Hexagonal TiZnAl from first principles

This crystal was built from TiPdAl (P63/mmc; itself a constructed crystal) by replacing Pd by Zn.

Method
PBEsol: plane-wave DFT (our DFT code), gave the structure
HSE06: hybrid DFT (our DFT code), relaxed for itself
PET-OMat-S: machine-learned potential, relaxed for itself

Computing times, on virtual CPUs of a shared AMD EPYC server
Method | k-points | One run
PBEsol (our DFT code) | 9×9×7 | 10 s on 1 CPU
r2SCAN (VASP) | 9×9×7 | not given
HSE06 (our DFT code) | 7×7×6 | 42 s on 2 CPUs
PET-OMat-S | n/a | under 1 s on 1 CPU
One run is the wall time to compute the 6-atom cell from scratch, at fixed geometry with those k-points, plus any analysis of its bands, orbitals and charges, which differs between methods.

HSE06 tends to make a metal's bands too wide and its moments too large, so a GGA is often nearer to measurement. The density of states is a broadened average over interpolated bands, and can be 20% or more from the value at the Fermi level itself.

Properties
Property | PBEsol | HSE06 | PET-OMat-S
Formation energy (eV/atom) | −0.335 | −0.318 | −0.317
Volume per atom (Å³) | 15.08 | 15.41 | 15.63
Bulk modulus (GPa) | 119 | 117 | 105
Density of states at E_F (states/eV per atom) | 0.39 | 0.39 | n/a
Shear modulus (GPa) | 89 | 88 | 79
Debye temperature from elasticity (K) | 552 | 553 | 524
Highest phonon at Γ (cm⁻¹) | 356 | 352 | 344

It has no band gap in PBEsol, and the states at the Fermi level are mainly Ti d. It has none in HSE06 either.

Stability
At 0 K, PBEsol finds no imaginary vibration at the zone centre.

Structure
The crystal is hexagonal (P63/mmc). Its primitive cell in POSCAR format:
TiZnAl
1.0
4.2398 0 0
-2.1199 3.6718 0
0 0 5.813
Al Ti Zn
2 2 2
Direct
0.3333 0.6667 0.75
0.6667 0.3333 0.25
0 0 0
0 0 0.5
0.3333 0.6667 0.25
0.6667 0.3333 0.75